Relaxed structures: Pm-3m ThRh3(100) on Fm-3m Cu(100)

5 cells of ThRh3(100) on 13 of Cu(100), with [02-1] along [015]; the film is strained by −0.6% and −0.6% in the plane and +0.6% along its normal. The learned potential PET-MAD placed the film on the substrate, for up to three pairs of terminations. DFT then relaxed up to 6 Å on each side of the interface, with the rest of the substrate held and the rest of the film rigid, and the same atoms of each slab alone.

The interface (91 Cu, 45 Rh and 15 Th atoms), relaxed in r2SCAN+rVV10:
151
Lattice="-7.5718 -5.0479 0 5.0479 -7.5718 0 0 0 35.84" pbc="T T F"
Cu -2.524 -10.097 6.537
Cu 0 -10.097 6.537
Cu -5.048 -7.573 6.537
Cu -2.524 -7.573 6.537
Cu 0 -7.573 6.537
Cu 2.524 -7.573 6.537
Cu -5.048 -5.049 6.537
Cu -2.524 -5.049 6.537
Cu 0 -5.049 6.537
Cu 2.524 -5.049 6.537
Cu -2.524 -2.525 6.537
Cu 0 -2.525 6.537
Cu 0 -0.001 6.537
Cu -1.263 -11.359 8.255
Cu -3.787 -8.835 8.255
Cu -1.263 -8.835 8.255
Cu 1.261 -8.835 8.255
Cu -6.31 -6.311 8.255
Cu -3.787 -6.311 8.255
Cu -1.263 -6.311 8.255
Cu 1.261 -6.311 8.255
Cu 3.785 -6.311 8.255
Cu -3.787 -3.787 8.255
Cu -1.263 -3.787 8.255
Cu 1.261 -3.787 8.255
Cu -1.263 -1.263 8.255
Cu -2.523 -10.095 10.033
Cu 0.001 -10.095 10.033
Cu -5.047 -7.571 10.033
Cu -2.523 -7.571 10.033
Cu 0.001 -7.571 10.033
Cu 2.525 -7.571 10.033
Cu -7.571 -5.047 10.033
Cu -5.047 -5.047 10.033
Cu -2.523 -5.047 10.033
Cu 0.001 -5.047 10.033
Cu 2.525 -5.047 10.033
Cu -2.523 -2.523 10.033
Cu 0.001 -2.523 10.033
Cu -1.262 -11.358 11.787
Cu -3.786 -8.834 11.787
Cu -1.262 -8.834 11.787
Cu 1.262 -8.834 11.787
Cu -6.31 -6.31 11.787
Cu -3.786 -6.31 11.787
Cu -1.262 -6.31 11.787
Cu 1.262 -6.31 11.787
Cu 3.786 -6.31 11.787
Cu -3.786 -3.786 11.787
Cu -1.262 -3.786 11.787
Cu 1.262 -3.786 11.787
Cu -1.262 -1.262 11.787
Cu 2.54 -5.063 13.55
Cu -2.488 -10.104 13.56
Cu 0.004 -10.106 13.594
Cu -2.527 -7.579 13.563
Cu -0.018 -7.609 13.56
Cu 2.522 -7.589 13.553
Cu -5.031 -7.546 13.555
Cu -0.025 -5.055 13.555
Cu -7.547 -5.045 13.562
Cu -5.037 -5.02 13.582
Cu -2.549 -5.046 13.566
Cu -2.555 -2.528 13.569
Cu -0.014 -2.508 13.56
Cu 1.278 -3.77 15.228
Cu -3.753 -8.856 15.288
Cu 1.234 -6.358 15.251
Cu -6.28 -6.273 15.324
Cu -1.31 -6.338 15.313
Cu 3.846 -6.335 15.301
Cu -1.323 -3.78 15.302
Cu -1.291 -1.249 15.311
Cu -1.219 -11.346 15.421
Cu -1.26 -8.869 15.402
Cu 1.228 -8.856 15.392
Cu -3.788 -6.283 15.37
Cu -3.78 -3.774 15.448
Cu 2.53 -5.086 16.901
Cu 0.021 -5.025 16.887
Cu 0.004 -2.535 16.939
Cu -5.085 -7.647 17.045
Cu 2.47 -7.524 17.037
Cu -2.59 -7.64 17.074
Cu -0.002 -0.059 17.118
Cu -2.565 -10.205 17.238
Cu -0.126 -7.459 17.164
Cu -4.979 -5.059 17.215
Cu -2.416 -5.099 17.245
Cu -2.432 -2.429 17.196
Cu 0.021 -10.054 17.301
Rh -6.459 -6.576 18.915
Rh 1.215 -5.822 18.896
Rh -4.237 -9.115 19.02
Rh 1.17 -8.471 19.02
Rh -3.783 -6.523 18.967
Rh -0.703 -3.838 18.953
Rh -1.13 -11.498 19.127
Rh -1.572 -8.739 19.108
Rh 3.684 -6.892 19.137
Rh -3.344 -3.627 19.152
Th -0.735 -6.859 20.849
Th 1.322 -3.458 20.982
Th -2.128 -1.479 20.964
Th -2.722 -10.448 21.186
Rh 0.072 -9.722 21.195
Th -4.34 -4.974 21.195
Rh -3.446 -7.737 21.289
Rh 2.074 -6.274 21.325
Rh -7.063 -5.645 21.289
Rh -1.529 -4.186 21.378
Rh 1.032 -7.985 23.126
Rh 0.274 -5.233 23.13
Rh -0.973 -11.491 23.228
Rh -4.532 -9.493 23.193
Rh -1.678 -8.693 23.163
Rh 3.807 -7.248 23.206
Rh -5.277 -6.742 23.175
Rh -2.463 -5.986 23.189
Rh -3.264 -3.141 23.195
Rh -0.469 -2.42 23.162
Th -2.744 -10.503 25.234
Rh 0.032 -9.747 25.216
Th 2.809 -8.989 25.234
Rh -3.501 -7.728 25.216
Th -0.725 -6.97 25.234
Rh 2.051 -6.214 25.216
Rh -7.035 -5.709 25.216
Th -4.258 -4.951 25.234
Rh -1.482 -4.194 25.216
Th 1.294 -3.436 25.234
Rh -0.979 -11.522 27.296
Rh -4.513 -9.503 27.296
Rh -1.732 -8.74 27.297
Rh 1.04 -7.988 27.296
Rh 3.82 -7.226 27.297
Rh -5.266 -6.721 27.297
Rh -2.494 -5.969 27.296
Rh 0.287 -5.207 27.297
Rh -3.247 -3.187 27.297
Rh -0.474 -2.436 27.296
Rh 0.034 -9.752 29.175
Rh -3.5 -7.733 29.175
Rh 2.053 -6.219 29.175
Rh -7.033 -5.714 29.175
Rh -1.48 -4.2 29.175
Th -2.743 -10.505 29.359
Th 2.81 -8.99 29.359
Th -0.724 -6.971 29.359
Th -4.257 -4.952 29.359
Th 1.295 -3.438 29.359

The strained slab of Pm-3m ThRh3(100) alone (45 Rh and 15 Th atoms), relaxed in r2SCAN+rVV10:
60
Lattice="-7.5718 -5.0479 0 5.0479 -7.5718 0 0 0 24" pbc="T T F"
Rh -1.025 -9.349 6.832
Rh 1.496 -5.051 6.827
Rh -0.255 -1.419 6.848
Rh -3.6 -9.033 6.877
Rh 3.577 -6.674 6.887
Rh -6.305 -4.389 6.944
Rh -5.228 -7.001 7.038
Rh -0.885 -3.827 6.957
Rh -3.657 -3.024 7.005
Rh 1.146 -7.823 7.051
Th -0.846 -6.979 8.673
Th -4.235 -4.955 8.836
Th 2.862 -9.014 8.911
Th -2.714 -10.528 9.01
Th 1.243 -3.473 8.996
Rh -3.573 -7.736 9.126
Rh 2.016 -6.272 9.123
Rh 0.08 -9.691 9.176
Rh -6.975 -5.716 9.202
Rh -1.529 -4.252 9.32
Rh -0.944 -11.495 11.046
Rh -1.74 -8.693 11.001
Rh 1.01 -7.97 11.02
Rh -2.509 -6.038 11.017
Rh 0.265 -5.293 11.026
Rh -4.524 -9.532 11.078
Rh 3.811 -7.242 11.057
Rh -5.253 -6.717 11.07
Rh -3.275 -3.194 11.063
Rh -0.474 -2.423 11.085
Th -2.747 -10.52 13.105
Rh 0.029 -9.764 13.086
Th 2.805 -9.006 13.105
Rh -3.505 -7.745 13.086
Th -0.728 -6.987 13.105
Rh 2.048 -6.231 13.086
Rh -7.038 -5.726 13.086
Th -4.261 -4.968 13.105
Rh -1.486 -4.211 13.086
Th 1.291 -3.453 13.105
Rh -0.982 -11.539 15.167
Rh -4.516 -9.52 15.167
Rh -1.735 -8.757 15.168
Rh 1.037 -8.005 15.167
Rh 3.817 -7.243 15.168
Rh -5.269 -6.738 15.168
Rh -2.497 -5.986 15.167
Rh 0.284 -5.224 15.168
Rh -3.25 -3.204 15.168
Rh -0.478 -2.453 15.167
Rh 0.031 -9.77 17.046
Rh -3.503 -7.75 17.046
Rh 2.05 -6.236 17.046
Rh -7.036 -5.731 17.046
Rh -1.484 -4.217 17.046
Th -2.746 -10.522 17.229
Th 2.806 -9.007 17.229
Th -0.727 -6.988 17.229
Th -4.261 -4.969 17.229
Th 1.292 -3.455 17.229

The interface (91 Cu, 45 Rh and 15 Th atoms), relaxed in r2SCAN+rVV10:
151
Lattice="-7.5718 -5.0479 0 5.0479 -7.5718 0 0 0 38.4" pbc="T T F"
Cu -2.524 -10.097 7.691
Cu 0 -10.097 7.691
Cu -5.048 -7.573 7.691
Cu -2.524 -7.573 7.691
Cu 0 -7.573 7.691
Cu 2.524 -7.573 7.691
Cu -5.048 -5.049 7.691
Cu -2.524 -5.049 7.691
Cu 0 -5.049 7.691
Cu 2.524 -5.049 7.691
Cu -2.524 -2.525 7.691
Cu 0 -2.525 7.691
Cu 0 -0.001 7.691
Cu -1.263 -11.359 9.409
Cu -3.787 -8.835 9.409
Cu -1.263 -8.835 9.409
Cu 1.261 -8.835 9.409
Cu -6.31 -6.311 9.409
Cu -3.787 -6.311 9.409
Cu -1.263 -6.311 9.409
Cu 1.261 -6.311 9.409
Cu 3.785 -6.311 9.409
Cu -3.787 -3.787 9.409
Cu -1.263 -3.787 9.409
Cu 1.261 -3.787 9.409
Cu -1.263 -1.263 9.409
Cu -2.523 -10.095 11.187
Cu 0.001 -10.095 11.187
Cu -5.047 -7.571 11.187
Cu -2.523 -7.571 11.187
Cu 0.001 -7.571 11.187
Cu 2.525 -7.571 11.187
Cu -7.571 -5.047 11.187
Cu -5.047 -5.047 11.187
Cu -2.523 -5.047 11.187
Cu 0.001 -5.047 11.187
Cu 2.525 -5.047 11.187
Cu -2.523 -2.523 11.187
Cu 0.001 -2.523 11.187
Cu -1.262 -11.358 12.941
Cu -3.786 -8.834 12.941
Cu -1.262 -8.834 12.941
Cu 1.262 -8.834 12.941
Cu -6.31 -6.31 12.941
Cu -3.786 -6.31 12.941
Cu -1.262 -6.31 12.941
Cu 1.262 -6.31 12.941
Cu 3.786 -6.31 12.941
Cu -3.786 -3.786 12.941
Cu -1.262 -3.786 12.941
Cu 1.262 -3.786 12.941
Cu -1.262 -1.262 12.941
Cu -2.557 -10.083 14.706
Cu -0.005 -10.09 14.697
Cu -5.071 -7.587 14.74
Cu -2.544 -7.555 14.708
Cu 2.547 -7.556 14.704
Cu 0.008 -7.542 14.704
Cu -5.062 -5.084 14.703
Cu -2.511 -5.072 14.704
Cu 0.027 -5.041 14.738
Cu 2.516 -5.025 14.741
Cu 0.014 -2.552 14.736
Cu -2.492 -2.534 14.7
Cu -0.018 -0.017 14.708
Cu -1.309 -11.377 16.391
Cu -1.294 -8.779 16.404
Cu 1.315 -8.809 16.389
Cu -3.773 -3.83 16.377
Cu -3.784 -8.791 16.549
Cu -3.836 -6.351 16.494
Cu -6.359 -6.318 16.534
Cu -1.226 -6.282 16.491
Cu 1.31 -6.323 16.527
Cu 3.758 -6.269 16.494
Cu -1.267 -3.839 16.514
Cu -1.223 -1.311 16.489
Cu 1.273 -3.794 16.591
Cu 0.009 -10.088 17.899
Cu -2.575 -12.456 18.246
Cu 2.602 -7.741 18.24
Cu -2.705 -5.087 18.214
Cu -5.146 -4.963 18.236
Cu -2.608 -2.611 18.235
Cu -2.424 -10.003 18.261
Cu 0.081 -7.665 18.253
Cu -2.371 -7.482 18.281
Cu 0.081 -5.175 18.343
Cu -5.131 -7.465 18.389
Cu 2.639 -5.01 18.38
Cu -0.121 -2.645 18.355
Rh 1.227 -3.874 20.425
Rh -4.243 -5.493 20.55
Rh -2.875 -11.037 20.56
Th -0.03 -10.231 20.639
Rh -0.859 -7.412 20.603
Rh -2.264 -1.811 20.603
Th -3.571 -8.285 20.732
Th 1.89 -6.662 20.729
Th -1.538 -4.589 20.716
Th 0.544 -1.115 20.72
Rh -1.794 -9.242 22.665
Rh 0.951 -8.463 22.666
Rh 3.749 -7.685 22.701
Rh -5.325 -7.2 22.683
Rh -2.559 -6.431 22.701
Rh 0.199 -5.654 22.684
Rh 2.97 -4.928 22.688
Rh -6.067 -4.408 22.653
Rh -3.322 -3.642 22.654
Rh -0.526 -2.881 22.679
Th -0.035 -10.22 24.746
Th -3.565 -8.203 24.747
Th 1.976 -6.691 24.749
Th -1.557 -4.659 24.747
Th 0.473 -1.126 24.745
Rh -2.812 -10.979 24.77
Rh -0.797 -7.446 24.771
Rh -4.323 -5.423 24.77
Rh 1.223 -3.908 24.768
Rh -2.309 -1.887 24.771
Rh -1.805 -9.21 26.798
Rh 0.974 -8.45 26.798
Rh 3.748 -7.696 26.798
Rh -5.338 -7.191 26.798
Rh -2.559 -6.431 26.798
Rh 0.214 -5.677 26.798
Rh 2.993 -4.917 26.798
Rh -6.093 -4.412 26.798
Rh -3.319 -3.658 26.798
Rh -0.54 -2.898 26.798
Rh -2.815 -10.972 28.822
Rh -0.796 -7.439 28.822
Rh -4.329 -5.42 28.822
Rh 1.223 -3.905 28.822
Rh -2.31 -1.886 28.822
Th -0.036 -10.213 28.882
Th -3.57 -8.194 28.882
Th 1.983 -6.68 28.882
Th -1.55 -4.66 28.882
Th 0.469 -1.127 28.882
Rh -1.809 -9.217 30.767
Rh 0.975 -8.448 30.765
Rh 3.744 -7.703 30.767
Rh -5.342 -7.198 30.767
Rh -2.559 -6.429 30.765
Rh 0.21 -5.684 30.767
Rh 2.994 -4.915 30.765
Rh -6.092 -4.41 30.765
Rh -3.323 -3.664 30.767
Rh -0.54 -2.896 30.765

The strained slab of Pm-3m ThRh3(100) alone (45 Rh and 15 Th atoms), relaxed in r2SCAN+rVV10:
60
Lattice="-7.5718 -5.0479 0 5.0479 -7.5718 0 0 0 24" pbc="T T F"
Th -0.04 -10.23 6.915
Th -3.574 -8.211 6.915
Th 1.979 -6.697 6.915
Th -1.555 -4.679 6.915
Th 0.464 -1.145 6.915
Rh -2.816 -10.989 7.12
Rh -0.797 -7.456 7.12
Rh -4.33 -5.438 7.12
Rh 1.221 -3.923 7.12
Rh -2.312 -1.903 7.12
Rh -1.807 -9.222 8.98
Rh 0.969 -8.465 8.98
Rh 3.746 -7.708 8.979
Rh -5.34 -7.204 8.979
Rh -2.563 -6.447 8.98
Rh 0.212 -5.689 8.98
Rh 2.989 -4.932 8.98
Rh -6.097 -4.427 8.979
Rh -3.321 -3.67 8.979
Rh -0.545 -2.912 8.98
Th -0.041 -10.233 11.043
Th -3.575 -8.214 11.043
Th 1.978 -6.7 11.043
Th -1.556 -4.68 11.043
Th 0.464 -1.147 11.043
Rh -2.817 -10.99 11.081
Rh -0.798 -7.457 11.081
Rh -4.33 -5.438 11.081
Rh 1.221 -3.924 11.081
Rh -2.312 -1.904 11.081
Rh -1.808 -9.225 13.098
Rh 0.971 -8.465 13.098
Rh 3.744 -7.71 13.098
Rh -5.342 -7.205 13.098
Rh -2.563 -6.446 13.098
Rh 0.211 -5.691 13.098
Rh 2.99 -4.931 13.098
Rh -6.096 -4.426 13.098
Rh -3.323 -3.672 13.098
Rh -0.544 -2.912 13.098
Rh -2.819 -10.987 15.122
Rh -0.8 -7.453 15.122
Rh -4.333 -5.434 15.122
Rh 1.22 -3.92 15.122
Rh -2.314 -1.901 15.122
Th -0.04 -10.227 15.181
Th -3.573 -8.208 15.181
Th 1.98 -6.694 15.181
Th -1.554 -4.675 15.181
Th 0.465 -1.141 15.181
Rh -1.813 -9.232 17.067
Rh 0.971 -8.463 17.065
Rh 3.74 -7.717 17.067
Rh -5.346 -7.212 17.067
Rh -2.563 -6.444 17.065
Rh 0.207 -5.698 17.067
Rh 2.99 -4.929 17.065
Rh -6.096 -4.425 17.065
Rh -3.327 -3.679 17.067
Rh -0.543 -2.91 17.065
